Relaxed structures from a DFT study of the aqueous half-reaction [CrO3Cl2]²⁻ + H2O + 3 H⁺ + 3 e⁻ ⇌ [CrCl2(OH)3(H2O)]²⁻

They can include metastable forms and fragments. Learned potentials proposed many of the starting structures.

A dissolved species (2 Cl, 1 Cr and 3 O atoms, charge -2, singlet), relaxed in B3LYP-D4 in a continuum of water:
6
pbc="F F F"
Cr -0.001 -0.003 0.002
Cl -0.35 -2.099 1.305
Cl 0.352 2.1 -1.309
O -1.039 0.77 0.957
O 1.564 -0.03 0.372
O -0.526 -0.738 -1.328

A dissolved species (2 Cl, 1 Cr, 5 H and 4 O atoms, charge -2, quartet), relaxed in B3LYP-D4 in a continuum of water:
12
pbc="F F F"
Cr -0.04 -0.026 -0.312
Cl 0.857 -2.309 0.232
Cl 2.167 0.866 -0.98
O -0.501 -0.453 -2.131
O -0.741 1.78 -0.336
O 0.674 0.349 1.737
O -1.74 -0.606 0.409
H 1.015 -0.524 2.005
H -1.408 -0.79 -2.147
H -1.672 -1.552 0.606
H -0.077 2.356 -0.744
H 1.467 0.907 1.66

A dissolved species (2 Cl, 1 Cr, 3 H and 3 O atoms, charge -2, quartet), relaxed in B3LYP-D4 in a continuum of water:
9
pbc="F F F"
Cr -0.1 -0.051 -0.229
Cl -2.506 -0.142 -0.631
Cl -0.001 2.292 -0.874
O -0.075 0.34 1.621
O -0.11 -1.965 -0.097
O 1.755 -0.196 -0.688
H 2.115 0.69 -0.844
H -0.054 1.302 1.741
H -1.024 -2.27 0.001

A dissolved species (2 Cl, 1 Cr, 5 H and 4 O atoms, charge -2, quartet), relaxed in B3LYP-D4 in a continuum of water:
12
pbc="F F F"
Cr 0.113 -0.285 0.069
Cl 1.565 1.048 1.619
Cl 1.896 -0.521 -1.608
O -1.355 -0.057 1.317
O -1.171 -0.961 -1.218
O -0.285 1.721 -0.713
O 0.583 -2.006 0.81
H -1.007 0.385 2.106
H -0.682 -1.243 -2.005
H 0.221 2.302 -0.118
H -1.215 1.961 -0.568
H 1.338 -2.344 0.307

A dissolved species (2 Cl, 1 Cr, 5 H and 4 O atoms, charge -2, quartet), relaxed in B3LYP-D4 in a continuum of water:
12
pbc="F F F"
Cr 0.173 -0.254 0.15
Cl 1.755 0.814 1.733
Cl 1.886 -0.496 -1.619
O -1.256 0.103 1.409
O -1.195 -0.768 -1.137
O -0.082 1.771 -0.661
O 0.487 -2.041 0.805
H -0.855 0.501 2.196
H -0.747 -1.096 -1.93
H -0.778 1.673 -1.333
H 0.718 1.991 -1.167
H -0.105 -2.199 1.554

A dissolved species (2 Cl, 1 Cr, 5 H and 4 O atoms, charge -2, quartet), relaxed in B3LYP-D4 in a continuum of water:
12
pbc="F F F"
Cr 0.3 0 -0.101
Cl -0.016 2.48 0.103
Cl -1.147 -0.171 -2.084
O 1.329 0.054 1.539
O 1.874 0.112 -1.21
O 0.279 -1.932 0.043
O -1.543 0.028 1.091
H 1.472 0.982 1.773
H 1.59 0.083 -2.136
H -0.128 -2.292 -0.759
H -1.733 0.979 1.184
H -2.277 -0.322 0.558

A dissolved species with 12 outer waters (2 Cl, 1 Cr, 29 H and 16 O atoms, charge -2, quartet), relaxed in B3LYP-D4 in a continuum of water:
48
pbc="F F F"
Cr 0.56 -0.16 -0.771
Cl 1.654 -2.383 -0.815
Cl 2.433 0.807 -2.076
O -0.428 -0.684 -2.364
O -0.283 1.593 -0.706
O 1.615 0.253 0.997
O -0.871 -0.77 0.41
H 1.803 -0.54 1.559
H -1.062 0.014 -2.59
H -0.859 -1.737 0.494
H 0.251 2.286 -1.128
H 2.451 0.78 0.942
O 3.73 1.92 0.666
H 3.617 1.774 -0.294
H 3.148 2.688 0.873
O -0.947 -3.783 0.371
H -1.499 -3.504 -0.399
H -0.037 -3.624 0.046
O -2.665 1.606 -1.942
H -3.111 0.895 -1.437
H -1.78 1.666 -1.486
O 2.07 -2.104 2.315
H 2.099 -2.474 1.41
H 1.188 -2.39 2.656
O 0.765 -1.541 -4.566
H 0.332 -1.212 -3.723
H 0.187 -2.252 -4.877
O -2.213 -2.671 -1.861
H -2.882 -2.138 -1.388
H -1.509 -1.991 -2.063
O -3.403 -0.58 -0.318
H -2.45 -0.601 0.008
H -3.954 -0.54 0.478
O -1.117 -0.033 2.895
H -2.066 0.097 3.038
H -1.027 -0.265 1.914
O 1.835 3.849 1.222
H 1.953 4.645 1.761
H 0.994 3.421 1.536
O -0.536 2.617 1.72
H -0.491 2.208 0.803
H -0.629 1.844 2.309
O -0.516 -2.82 3.082
H -0.818 -1.886 3.117
H -0.807 -3.146 2.205
O 1.566 3.876 -1.581
H 2.015 3.045 -1.83
H 1.696 3.943 -0.609

A dissolved species with 12 outer waters (2 Cl, 1 Cr, 29 H and 16 O atoms, charge -2, quartet), relaxed in B3LYP-D4 in a continuum of water:
48
pbc="F F F"
Cr 0.393 -0.507 -0.428
Cl 1.141 -2.832 -0.137
Cl 2.386 0.069 -1.784
O -0.565 -1.018 -2.043
O -0.198 1.338 -0.581
O 1.471 -0.031 1.301
O -1.156 -0.858 0.728
H 2.19 -0.634 1.591
H -0.849 -0.211 -2.498
H -1.175 -1.798 0.962
H 0.41 1.843 -1.14
H 1.79 0.903 1.44
O -2.984 3.784 0.485
H -2.176 3.534 0.986
H -2.989 3.126 -0.248
O 2.162 2.522 1.747
H 2.464 2.806 0.852
H 1.212 2.781 1.79
O 4.854 -0.267 0.252
H 4.465 -0.872 0.914
H 4.124 -0.138 -0.387
O 0.545 -2.539 -3.925
H 0.156 -1.972 -3.196
H -0.171 -3.143 -4.169
O 2.953 3.061 -0.854
H 2.831 2.151 -1.203
H 3.902 3.236 -0.943
O -1.447 0.505 2.992
H -0.761 0.205 3.607
H -1.301 -0.037 2.159
O -2.713 1.778 -1.458
H -3.188 1.035 -1.026
H -1.766 1.616 -1.191
O -3.632 -0.456 -0.068
H -4.202 -0.392 0.712
H -2.695 -0.592 0.28
O -2.821 -2.435 -1.909
H -3.354 -1.874 -1.311
H -1.965 -1.919 -1.98
O -0.608 2.772 1.616
H -0.911 2.071 2.239
H -0.461 2.253 0.771
O 3.335 -1.98 1.932
H 3.329 -2.352 2.827
H 2.76 -2.562 1.392
O -1.749 -4.319 -0.182
H -2.192 -3.688 -0.801
H -0.842 -3.962 -0.113
